Relaxed structures from a DFT study of H at the coincidence interface of Rh(111) with Ti(0001)

They can include metastable forms and reference structures, such as a clean host or a free molecule. Learned potentials proposed many of the starting structures, and made any amorphous part.

A periodic cell (HRh96Ti52), relaxed in r2SCAN with the first 29 atoms held:
149
Lattice="10.749 0 0 -5.3745 9.3089 0 -5.3745 3.103 22.1486" pbc="T T T"
Ti -4.969 7.659 18.939
Ti -3.785 2.795 19.011
Ti -0.864 3.446 18.991
Ti 2.001 4.011 18.991
Ti 4.849 4.749 19.002
Ti -2.893 5.594 19.023
Ti 0.08 6.21 18.991
Ti 2.954 6.893 19.023
Ti -1.983 8.308 19.002
Ti 0.976 9.065 19.011
Ti -7.024 9.92 19.002
Ti -4.219 10.489 19.023
Ti -1.349 11.116 19.011
Rh 0.406 4.556 21.026
Rh -6.277 6.887 21.047
Rh -3.647 6.912 21.047
Rh -4.983 9.177 21.047
Rh -2.258 4.454 21.055
Rh -4.87 4.568 21.092
Rh 3.139 4.638 21.051
Rh -1.033 6.882 21.051
Rh 1.65 6.914 21.055
Rh -7.695 9.118 21.092
Rh -2.342 9.29 21.092
Rh -6.264 11.456 21.051
Rh -3.549 11.609 21.055
Rh 0.303 9.237 21.178
Rh -8.971 11.435 21.178
Rh -0.864 11.614 21.178
Rh 1.777 0.653 1.219
Rh 4.455 0.665 1.192
Rh 7.125 0.702 1.192
Rh 9.816 0.718 1.222
Rh 0.418 3.005 1.192
Rh 3.093 2.981 1.189
Rh 5.758 2.995 1.192
Rh 8.445 3.017 1.19
Rh -0.946 5.321 1.192
Rh 1.743 5.345 1.192
Rh 4.399 5.319 1.222
Rh 7.086 5.322 1.219
Rh -2.252 7.635 1.222
Rh 0.426 7.673 1.19
Rh 3.101 7.698 1.219
Rh 5.78 7.661 1.258
Rh -0.938 2.246 3.39
Rh 1.751 2.227 3.392
Rh 4.433 2.222 3.385
Rh 7.119 2.237 3.385
Rh 3.078 4.549 3.39
Rh 5.764 4.549 3.393
Rh -2.285 4.556 3.392
Rh 0.405 4.557 3.393
Rh -3.622 6.875 3.401
Rh -0.925 6.875 3.391
Rh 1.749 6.887 3.392
Rh 4.426 6.886 3.402
Rh -4.963 9.219 3.402
Rh -2.267 9.201 3.393
Rh 0.414 9.212 3.385
Rh 3.094 9.229 3.393
Rh 0.421 1.462 5.575
Rh 3.107 1.461 5.576
Rh 5.78 1.454 5.575
Rh 8.47 1.456 5.576
Rh -0.934 3.774 5.583
Rh 1.753 3.79 5.583
Rh 4.433 3.784 5.576
Rh 7.122 3.766 5.577
Rh -2.283 6.091 5.574
Rh 0.396 6.108 5.583
Rh 3.077 6.119 5.574
Rh 5.773 6.101 5.564
Rh -3.616 8.434 5.564
Rh -0.939 8.432 5.576
Rh 1.736 8.445 5.576
Rh 4.432 8.446 5.564
Rh -3.632 5.294 7.745
Rh 4.408 5.357 7.747
Rh -2.291 7.622 7.747
Rh -4.97 7.659 7.707
Rh 3.062 7.685 7.744
Rh -6.277 9.998 7.747
Rh -3.589 10.001 7.745
Rh -2.26 2.994 7.779
Rh 0.426 3.015 7.778
Rh 3.092 3.03 7.781
Rh 5.766 3.006 7.776
Rh -0.94 5.311 7.777
Rh 1.731 5.346 7.778
Rh 0.384 7.647 7.779
Rh -0.933 9.974 7.776
Rh 1.756 9.999 7.776
Rh -3.697 6.812 9.933
Rh 4.406 6.984 9.933
Rh -4.873 9.188 9.931
Rh 5.681 4.547 10.021
Rh -2.225 9.133 10.021
Rh 3.13 9.305 10.021
Rh -0.839 2.202 10.073
Rh 1.841 2.229 10.063
Rh 4.456 2.201 10.071
Rh 7.086 2.228 10.071
Rh -2.329 4.479 10.065
Rh 0.405 4.558 10.089
Rh 3.068 4.658 10.073
Rh -1.014 6.815 10.072
Rh 1.702 6.965 10.065
Rh 0.419 9.244 10.069
Ti -2.151 2.234 12.103
Ti 0.742 2.911 12.131
Ti 3.703 3.503 12.103
Ti -4.043 4.363 12.111
Ti -1.185 5.093 12.131
Ti 1.669 5.667 12.131
Ti 4.556 6.279 12.091
Ti -3.158 7.29 12.09
Ti -0.323 7.934 12.104
Ti 2.468 8.505 12.113
Ti -5.547 9.414 12.09
Ti -2.569 10.11 12.113
Ti 0.412 10.761 12.184
H -4.967 7.661 12.55
Ti -3.737 2.68 14.431
Ti -0.856 3.369 14.386
Ti 2.07 4.054 14.386
Ti 4.935 4.736 14.408
Ti -2.9 5.534 14.38
Ti 0.015 6.247 14.387
Ti 2.91 6.934 14.38
Ti -4.966 7.66 14.404
Ti -2.008 8.387 14.408
Ti 0.856 9.086 14.431
Ti -7.076 9.857 14.408
Ti -4.157 10.511 14.38
Ti -1.264 11.214 14.431
Ti 0.797 2.865 16.738
Ti 3.721 3.567 16.742
Ti -4.13 4.376 16.711
Ti -1.254 5.061 16.739
Ti 1.674 5.74 16.738
Ti -6.212 6.428 16.687
Ti -3.28 7.198 16.687
Ti -0.395 7.923 16.743
Ti 2.519 8.575 16.71
Ti -5.413 9.352 16.686
Ti -2.545 10.027 16.71
Ti -7.484 11.487 16.743
Ti 0.406 10.762 16.768

A periodic cell (HRh96Ti52), relaxed in r2SCAN with the first 29 atoms held:
149
Lattice="10.749 0 0 -5.3745 9.3089 0 -5.3745 3.103 22.1486" pbc="T T T"
Ti -4.969 7.659 18.939
Ti -3.785 2.795 19.011
Ti -0.864 3.446 18.991
Ti 2.001 4.011 18.991
Ti 4.849 4.749 19.002
Ti -2.893 5.594 19.023
Ti 0.08 6.21 18.991
Ti 2.954 6.893 19.023
Ti -1.983 8.308 19.002
Ti 0.976 9.065 19.011
Ti -7.024 9.92 19.002
Ti -4.219 10.489 19.023
Ti -1.349 11.116 19.011
Rh 0.406 4.556 21.026
Rh -6.277 6.887 21.047
Rh -3.647 6.912 21.047
Rh -4.983 9.177 21.047
Rh -2.258 4.454 21.055
Rh -4.87 4.568 21.092
Rh 3.139 4.638 21.051
Rh -1.033 6.882 21.051
Rh 1.65 6.914 21.055
Rh -7.695 9.118 21.092
Rh -2.342 9.29 21.092
Rh -6.264 11.456 21.051
Rh -3.549 11.609 21.055
Rh 0.303 9.237 21.178
Rh -8.971 11.435 21.178
Rh -0.864 11.614 21.178
Rh 1.776 0.649 1.218
Rh 4.455 0.661 1.191
Rh 7.125 0.698 1.192
Rh 9.816 0.714 1.222
Rh 0.418 3.001 1.191
Rh 3.093 2.976 1.188
Rh 5.759 2.991 1.191
Rh 8.445 3.013 1.19
Rh -0.946 5.317 1.191
Rh 1.743 5.341 1.191
Rh 4.399 5.315 1.22
Rh 7.086 5.318 1.219
Rh -2.252 7.631 1.222
Rh 0.426 7.669 1.19
Rh 3.101 7.694 1.219
Rh 5.78 7.657 1.257
Rh -0.937 2.239 3.388
Rh 1.751 2.22 3.391
Rh 4.432 2.215 3.385
Rh 7.119 2.231 3.385
Rh 3.079 4.543 3.388
Rh 5.764 4.543 3.391
Rh -2.285 4.55 3.391
Rh 0.405 4.551 3.391
Rh -3.622 6.868 3.402
Rh -0.926 6.869 3.39
Rh 1.749 6.881 3.391
Rh 4.427 6.879 3.4
Rh -4.962 9.212 3.401
Rh -2.268 9.195 3.393
Rh 0.414 9.205 3.385
Rh 3.094 9.222 3.393
Rh 5.779 1.446 5.573
Rh 8.47 1.446 5.572
Rh 0.421 1.453 5.572
Rh 3.106 1.453 5.577
Rh -0.934 3.767 5.58
Rh 1.752 3.782 5.579
Rh 4.433 3.777 5.572
Rh 7.122 3.758 5.576
Rh -2.284 6.083 5.575
Rh 0.396 6.101 5.581
Rh 3.078 6.11 5.573
Rh 5.773 6.091 5.566
Rh -3.616 8.425 5.565
Rh -0.94 8.424 5.576
Rh 1.737 8.436 5.575
Rh 4.434 8.435 5.564
Rh -3.628 5.28 7.748
Rh 4.409 5.347 7.749
Rh -4.968 7.645 7.711
Rh 3.063 7.674 7.743
Rh -6.276 9.984 7.742
Rh -3.59 9.989 7.745
Rh -2.26 2.982 7.771
Rh 0.427 3.006 7.768
Rh 3.091 3.021 7.776
Rh 5.765 2.996 7.771
Rh -0.94 5.301 7.776
Rh 1.727 5.336 7.776
Rh -2.291 7.61 7.752
Rh 0.385 7.639 7.775
Rh -0.935 9.964 7.774
Rh 1.756 9.988 7.773
Rh -3.698 6.79 9.947
Rh 4.405 6.972 9.938
Rh -4.867 9.168 9.939
Rh -0.836 2.178 10.031
Rh 5.677 4.531 10.024
Rh -2.226 9.124 10.025
Rh 3.129 9.292 10.023
Rh 1.84 2.22 10.065
Rh 4.454 2.19 10.066
Rh 7.081 2.213 10.06
Rh -2.319 4.455 10.069
Rh 0.402 4.547 10.092
Rh 3.067 4.648 10.057
Rh -1.015 6.806 10.07
Rh 1.702 6.959 10.062
Rh 0.416 9.234 10.066
Ti -2.154 2.194 12.058
Ti 0.782 2.905 12.118
Ti 3.719 3.53 12.094
Ti -4.029 4.382 12.105
Ti -1.202 5.174 12.126
Ti 1.681 5.677 12.12
Ti 4.602 6.328 12.112
Ti -3.229 7.339 12.108
Ti -0.341 7.959 12.101
Ti 2.462 8.507 12.122
Ti -5.533 9.364 12.102
Ti -2.556 10.121 12.12
Ti 0.406 10.777 12.182
H -0.906 3.422 12.661
Ti -3.737 2.681 14.429
Ti 2.085 4.06 14.387
Ti 4.947 4.746 14.406
Ti -2.921 5.575 14.385
Ti 0.025 6.273 14.386
Ti 2.918 6.947 14.378
Ti -4.968 7.677 14.353
Ti -2.018 8.396 14.409
Ti 0.85 9.104 14.434
Ti -7.078 9.854 14.406
Ti -4.149 10.505 14.38
Ti -1.264 11.227 14.43
Ti -0.868 3.387 14.487
Ti 0.818 2.862 16.733
Ti 3.728 3.578 16.741
Ti -4.119 4.373 16.708
Ti -1.261 5.095 16.739
Ti 1.671 5.739 16.734
Ti -6.199 6.44 16.687
Ti -3.302 7.215 16.695
Ti -0.399 7.929 16.744
Ti 2.514 8.574 16.713
Ti -5.416 9.349 16.688
Ti -2.54 10.034 16.714
Ti -7.499 11.467 16.741
Ti 0.402 10.769 16.772

A periodic cell (HRh96Ti52), relaxed in r2SCAN with the first 29 atoms held:
149
Lattice="10.749 0 0 -5.3745 9.3089 0 -5.3745 3.103 22.1486" pbc="T T T"
Ti -4.969 7.659 18.939
Ti -3.785 2.795 19.011
Ti -0.864 3.446 18.991
Ti 2.001 4.011 18.991
Ti 4.849 4.749 19.002
Ti -2.893 5.594 19.023
Ti 0.08 6.21 18.991
Ti 2.954 6.893 19.023
Ti -1.983 8.308 19.002
Ti 0.976 9.065 19.011
Ti -7.024 9.92 19.002
Ti -4.219 10.489 19.023
Ti -1.349 11.116 19.011
Rh 0.406 4.556 21.026
Rh -6.277 6.887 21.047
Rh -3.647 6.912 21.047
Rh -4.983 9.177 21.047
Rh -2.258 4.454 21.055
Rh -4.87 4.568 21.092
Rh 3.139 4.638 21.051
Rh -1.033 6.882 21.051
Rh 1.65 6.914 21.055
Rh -7.695 9.118 21.092
Rh -2.342 9.29 21.092
Rh -6.264 11.456 21.051
Rh -3.549 11.609 21.055
Rh 0.303 9.237 21.178
Rh -8.971 11.435 21.178
Rh -0.864 11.614 21.178
Rh 1.782 0.653 1.219
Rh 4.461 0.665 1.191
Rh 7.131 0.702 1.191
Rh 9.823 0.718 1.222
Rh 0.424 3.005 1.191
Rh 3.098 2.98 1.189
Rh 5.764 2.995 1.192
Rh 8.451 3.017 1.19
Rh -0.94 5.322 1.191
Rh 1.748 5.345 1.191
Rh 4.405 5.319 1.221
Rh 7.092 5.322 1.219
Rh -2.246 7.636 1.221
Rh 0.432 7.673 1.188
Rh 3.107 7.699 1.218
Rh 5.785 7.662 1.257
Rh -0.928 2.245 3.39
Rh 1.76 2.227 3.392
Rh 4.441 2.221 3.385
Rh 7.129 2.237 3.384
Rh 3.087 4.549 3.388
Rh 5.773 4.55 3.39
Rh -2.276 4.556 3.39
Rh 0.414 4.557 3.391
Rh -3.613 6.876 3.4
Rh -0.916 6.876 3.387
Rh 1.759 6.888 3.39
Rh 4.435 6.887 3.4
Rh -4.954 9.22 3.402
Rh -2.258 9.202 3.393
Rh 0.424 9.212 3.383
Rh 3.103 9.229 3.392
Rh 0.432 1.462 5.576
Rh 3.118 1.462 5.578
Rh 5.792 1.453 5.573
Rh 8.482 1.454 5.575
Rh -0.923 3.774 5.58
Rh 1.763 3.791 5.581
Rh 4.445 3.784 5.571
Rh 7.135 3.765 5.571
Rh -2.27 6.093 5.57
Rh 0.41 6.11 5.579
Rh 3.089 6.12 5.57
Rh 5.786 6.104 5.56
Rh -3.602 8.436 5.564
Rh -0.925 8.433 5.574
Rh 1.749 8.445 5.577
Rh 4.445 8.446 5.566
Rh -3.614 5.296 7.732
Rh 4.424 5.361 7.735
Rh -2.273 7.624 7.745
Rh -4.951 7.664 7.709
Rh 3.081 7.685 7.747
Rh -3.573 10.005 7.749
Rh -2.245 2.994 7.774
Rh 0.44 3.016 7.777
Rh 3.106 3.033 7.776
Rh 5.782 3.005 7.769
Rh -0.923 5.311 7.77
Rh 1.746 5.346 7.775
Rh 0.401 7.647 7.778
Rh -6.26 9.999 7.752
Rh -0.918 9.978 7.775
Rh 1.772 9.998 7.776
Rh -3.67 6.813 9.923
Rh 4.434 6.991 9.937
Rh 5.713 4.551 9.976
Rh -2.201 9.132 10.019
Rh -4.841 9.19 9.953
Rh 3.144 9.301 10.027
Rh -0.827 2.199 10.064
Rh 1.857 2.242 10.073
Rh 4.473 2.204 10.067
Rh 7.1 2.225 10.065
Rh -2.307 4.476 10.057
Rh 0.419 4.557 10.092
Rh 3.093 4.667 10.056
Rh -0.991 6.816 10.061
Rh 1.722 6.969 10.066
Rh 0.437 9.244 10.075
Ti -2.158 2.219 12.093
Ti 0.706 2.895 12.134
Ti 3.63 3.487 12.077
Ti -4.038 4.366 12.083
Ti -1.206 5.103 12.132
Ti 1.641 5.672 12.122
Ti 4.538 6.359 12.114
Ti -3.241 7.306 12.098
Ti -0.368 7.935 12.105
Ti 2.43 8.523 12.12
Ti -5.564 9.358 12.107
Ti -2.613 10.093 12.113
Ti 0.377 10.76 12.179
H 4.961 4.661 12.662
Ti -3.741 2.67 14.43
Ti -0.883 3.369 14.387
Ti 2.041 4.047 14.384
Ti -2.927 5.534 14.377
Ti -0.004 6.246 14.389
Ti 2.887 6.956 14.387
Ti -4.98 7.668 14.354
Ti -2.041 8.385 14.406
Ti 0.831 9.088 14.431
Ti -7.089 9.845 14.409
Ti -4.182 10.497 14.379
Ti -1.303 11.205 14.433
Ti 4.918 4.717 14.488
Ti 0.784 2.861 16.738
Ti 3.69 3.551 16.748
Ti -4.114 4.366 16.714
Ti -1.263 5.063 16.739
Ti 1.672 5.738 16.734
Ti -6.214 6.454 16.688
Ti -3.304 7.196 16.687
Ti -0.409 7.923 16.741
Ti 2.5 8.58 16.715
Ti -5.421 9.337 16.692
Ti -2.555 10.02 16.714
Ti -7.489 11.477 16.744
Ti 0.392 10.772 16.765

A periodic cell (HRh96Ti52), relaxed in r2SCAN with the first 29 atoms held:
149
Lattice="10.749 0 0 -5.3745 9.3089 0 -5.3745 3.103 22.1486" pbc="T T T"
Ti -4.969 7.659 18.939
Ti -3.785 2.795 19.011
Ti -0.864 3.446 18.991
Ti 2.001 4.011 18.991
Ti 4.849 4.749 19.002
Ti -2.893 5.594 19.023
Ti 0.08 6.21 18.991
Ti 2.954 6.893 19.023
Ti -1.983 8.308 19.002
Ti 0.976 9.065 19.011
Ti -7.024 9.92 19.002
Ti -4.219 10.489 19.023
Ti -1.349 11.116 19.011
Rh 0.406 4.556 21.026
Rh -6.277 6.887 21.047
Rh -3.647 6.912 21.047
Rh -4.983 9.177 21.047
Rh -2.258 4.454 21.055
Rh -4.87 4.568 21.092
Rh 3.139 4.638 21.051
Rh -1.033 6.882 21.051
Rh 1.65 6.914 21.055
Rh -7.695 9.118 21.092
Rh -2.342 9.29 21.092
Rh -6.264 11.456 21.051
Rh -3.549 11.609 21.055
Rh 0.303 9.237 21.178
Rh -8.971 11.435 21.178
Rh -0.864 11.614 21.178
Rh 1.779 0.65 1.219
Rh 4.458 0.663 1.191
Rh 7.127 0.699 1.192
Rh 9.819 0.715 1.221
Rh 0.421 3.002 1.191
Rh 3.095 2.978 1.189
Rh 5.761 2.993 1.192
Rh 8.447 3.014 1.19
Rh -0.944 5.319 1.191
Rh 1.746 5.343 1.191
Rh 4.402 5.316 1.221
Rh 7.088 5.319 1.219
Rh -2.25 7.633 1.222
Rh 0.428 7.67 1.189
Rh 3.104 7.696 1.218
Rh 5.782 7.659 1.257
Rh -0.933 2.241 3.389
Rh 1.755 2.223 3.392
Rh 4.436 2.217 3.386
Rh 7.123 2.233 3.385
Rh 3.082 4.545 3.389
Rh 5.768 4.545 3.392
Rh -2.281 4.553 3.39
Rh 0.409 4.553 3.391
Rh -3.618 6.872 3.401
Rh -0.921 6.872 3.389
Rh 1.754 6.884 3.39
Rh 4.43 6.882 3.4
Rh -4.959 9.215 3.402
Rh -2.264 9.198 3.393
Rh 0.419 9.207 3.385
Rh 3.098 9.224 3.392
Rh 5.785 1.449 5.574
Rh 8.475 1.448 5.573
Rh 0.425 1.456 5.575
Rh 3.111 1.457 5.579
Rh -0.929 3.768 5.579
Rh 1.757 3.785 5.581
Rh 4.438 3.78 5.574
Rh 7.127 3.76 5.573
Rh -2.278 6.088 5.571
Rh 0.401 6.104 5.58
Rh 3.083 6.114 5.571
Rh 5.778 6.097 5.563
Rh -3.611 8.43 5.566
Rh -0.934 8.429 5.575
Rh 1.741 8.439 5.576
Rh 4.438 8.44 5.566
Rh -3.625 5.286 7.735
Rh 4.413 5.353 7.744
Rh -2.285 7.617 7.747
Rh -4.962 7.653 7.711
Rh 3.07 7.678 7.745
Rh -2.254 2.983 7.769
Rh 0.432 3.009 7.774
Rh 3.098 3.024 7.779
Rh 5.773 2.999 7.772
Rh -0.933 5.303 7.769
Rh 1.736 5.341 7.773
Rh 0.39 7.64 7.776
Rh -6.268 9.99 7.752
Rh -3.585 9.995 7.751
Rh -0.926 9.97 7.777
Rh 1.763 9.99 7.774
Rh -3.684 6.799 9.933
Rh 4.415 6.977 9.939
Rh -2.317 4.461 10.031
Rh 5.69 4.543 10.01
Rh -2.212 9.131 10.03
Rh -4.852 9.174 9.957
Rh 3.139 9.294 10.027
Rh -0.829 2.19 10.059
Rh 1.849 2.227 10.063
Rh 4.465 2.197 10.076
Rh 7.092 2.217 10.063
Rh 0.413 4.551 10.092
Rh 3.076 4.652 10.06
Rh -1.006 6.809 10.056
Rh 1.71 6.96 10.064
Rh 0.428 9.237 10.068
Ti -2.143 2.216 12.082
Ti 0.741 2.902 12.131
Ti 3.71 3.53 12.098
Ti -4.069 4.316 12.095
Ti -1.162 5.084 12.102
Ti 1.683 5.67 12.127
Ti 4.593 6.328 12.111
Ti -3.261 7.386 12.086
Ti -0.351 7.925 12.092
Ti 2.455 8.506 12.122
Ti -5.552 9.376 12.116
Ti -2.566 10.143 12.119
Ti 0.404 10.744 12.187
H -2.879 5.643 12.617
Ti -3.742 2.678 14.426
Ti -0.859 3.374 14.381
Ti 2.069 4.054 14.382
Ti 4.939 4.746 14.411
Ti 0.027 6.246 14.384
Ti 2.916 6.941 14.38
Ti -4.978 7.686 14.362
Ti -2.022 8.414 14.408
Ti 0.845 9.083 14.431
Ti -7.083 9.857 14.408
Ti -4.16 10.501 14.38
Ti -1.268 11.23 14.433
Ti -2.913 5.551 14.451
Ti 0.795 2.867 16.736
Ti 3.72 3.575 16.743
Ti -4.143 4.367 16.712
Ti -1.243 5.062 16.734
Ti 1.678 5.744 16.737
Ti -6.199 6.44 16.689
Ti -3.298 7.225 16.69
Ti -0.406 7.92 16.738
Ti 2.513 8.577 16.711
Ti -5.418 9.347 16.694
Ti -2.542 10.037 16.716
Ti -7.484 11.492 16.739
Ti 0.405 10.762 16.768

A periodic cell (HRh96Ti52), relaxed in r2SCAN with the first 29 atoms held:
149
Lattice="10.749 0 0 -5.3745 9.3089 0 -5.3745 3.103 22.1486" pbc="T T T"
Ti -4.969 7.659 18.939
Ti -3.785 2.795 19.011
Ti -0.864 3.446 18.991
Ti 2.001 4.011 18.991
Ti 4.849 4.749 19.002
Ti -2.893 5.594 19.023
Ti 0.08 6.21 18.991
Ti 2.954 6.893 19.023
Ti -1.983 8.308 19.002
Ti 0.976 9.065 19.011
Ti -7.024 9.92 19.002
Ti -4.219 10.489 19.023
Ti -1.349 11.116 19.011
Rh 0.406 4.556 21.026
Rh -6.277 6.887 21.047
Rh -3.647 6.912 21.047
Rh -4.983 9.177 21.047
Rh -2.258 4.454 21.055
Rh -4.87 4.568 21.092
Rh 3.139 4.638 21.051
Rh -1.033 6.882 21.051
Rh 1.65 6.914 21.055
Rh -7.695 9.118 21.092
Rh -2.342 9.29 21.092
Rh -6.264 11.456 21.051
Rh -3.549 11.609 21.055
Rh 0.303 9.237 21.178
Rh -8.971 11.435 21.178
Rh -0.864 11.614 21.178
Rh 1.78 0.655 1.218
Rh 4.459 0.668 1.191
Rh 7.129 0.704 1.192
Rh 9.821 0.72 1.222
Rh 0.422 3.007 1.19
Rh 3.096 2.983 1.189
Rh 5.763 2.998 1.192
Rh 8.449 3.02 1.189
Rh -0.942 5.324 1.19
Rh 1.747 5.348 1.191
Rh 4.403 5.321 1.221
Rh 7.09 5.325 1.219
Rh -2.248 7.638 1.221
Rh 0.43 7.676 1.189
Rh 3.105 7.701 1.219
Rh 5.783 7.664 1.257
Rh -0.931 2.249 3.389
Rh 1.757 2.23 3.391
Rh 4.439 2.225 3.385
Rh 7.127 2.241 3.384
Rh -2.279 4.56 3.389
Rh 0.411 4.561 3.39
Rh 3.084 4.554 3.388
Rh 5.771 4.554 3.392
Rh -3.616 6.879 3.4
Rh -0.919 6.879 3.386
Rh 1.756 6.891 3.391
Rh 4.433 6.89 3.402
Rh -4.957 9.223 3.402
Rh -2.261 9.205 3.392
Rh 0.422 9.215 3.384
Rh 3.101 9.232 3.393
Rh 0.428 1.466 5.575
Rh 3.114 1.467 5.575
Rh 5.789 1.459 5.571
Rh 8.479 1.459 5.575
Rh -0.926 3.779 5.58
Rh 1.76 3.795 5.578
Rh 4.443 3.792 5.57
Rh 7.132 3.772 5.574
Rh -2.275 6.097 5.57
Rh 0.403 6.114 5.577
Rh 3.087 6.124 5.573
Rh 5.782 6.109 5.564
Rh -3.608 8.44 5.565
Rh -0.931 8.438 5.571
Rh 1.745 8.449 5.577
Rh 4.441 8.451 5.568
Rh -3.621 5.3 7.741
Rh 4.419 5.368 7.746
Rh -2.28 7.63 7.744
Rh -4.958 7.67 7.714
Rh 3.074 7.691 7.75
Rh -3.579 10.01 7.746
Rh -2.248 3 7.774
Rh 0.437 3.02 7.775
Rh 3.102 3.038 7.77
Rh 5.781 3.017 7.767
Rh -0.93 5.314 7.771
Rh 1.738 5.352 7.769
Rh 0.395 7.651 7.773
Rh -6.264 10.004 7.755
Rh -0.921 9.981 7.769
Rh 1.769 10.004 7.773
Rh -3.681 6.82 9.922
Rh 4.424 7.002 9.947
Rh 4.478 2.218 10.013
Rh 5.697 4.561 10.022
Rh -2.198 9.136 10.015
Rh -4.841 9.2 9.961
Rh 3.14 9.311 10.034
Rh -0.833 2.207 10.064
Rh 1.856 2.249 10.065
Rh 7.1 2.236 10.065
Rh -2.318 4.484 10.063
Rh 0.414 4.563 10.09
Rh 3.082 4.672 10.051
Rh -1 6.818 10.059
Rh 1.712 6.971 10.064
Rh 0.434 9.251 10.058
Ti -2.14 2.218 12.104
Ti 0.712 2.893 12.126
Ti 3.683 3.533 12.076
Ti -4.045 4.345 12.11
Ti -1.197 5.095 12.134
Ti 1.662 5.659 12.125
Ti 4.58 6.3 12.109
Ti -3.233 7.28 12.104
Ti -0.358 7.923 12.093
Ti 2.45 8.484 12.116
Ti -5.574 9.332 12.114
Ti -2.67 10.079 12.089
Ti 0.426 10.74 12.158
H 4.089 1.832 12.698
Ti -3.745 2.661 14.428
Ti -0.873 3.365 14.387
Ti 2.052 4.05 14.384
Ti 4.933 4.738 14.411
Ti -2.926 5.527 14.377
Ti 0.01 6.242 14.384
Ti 2.913 6.927 14.377
Ti -4.976 7.651 14.351
Ti -2.044 8.368 14.412
Ti 0.852 9.07 14.434
Ti -7.093 9.833 14.413
Ti -4.191 10.486 14.381
Ti -1.28 11.193 14.522
Ti 0.798 2.857 16.734
Ti 3.709 3.59 16.742
Ti -4.137 4.358 16.71
Ti -1.261 5.062 16.736
Ti 1.667 5.74 16.737
Ti -6.204 6.435 16.692
Ti -3.305 7.191 16.692
Ti -0.413 7.927 16.739
Ti 2.507 8.566 16.716
Ti -5.423 9.331 16.694
Ti -2.57 10.004 16.716
Ti -7.484 11.48 16.743
Ti 0.423 10.752 16.77
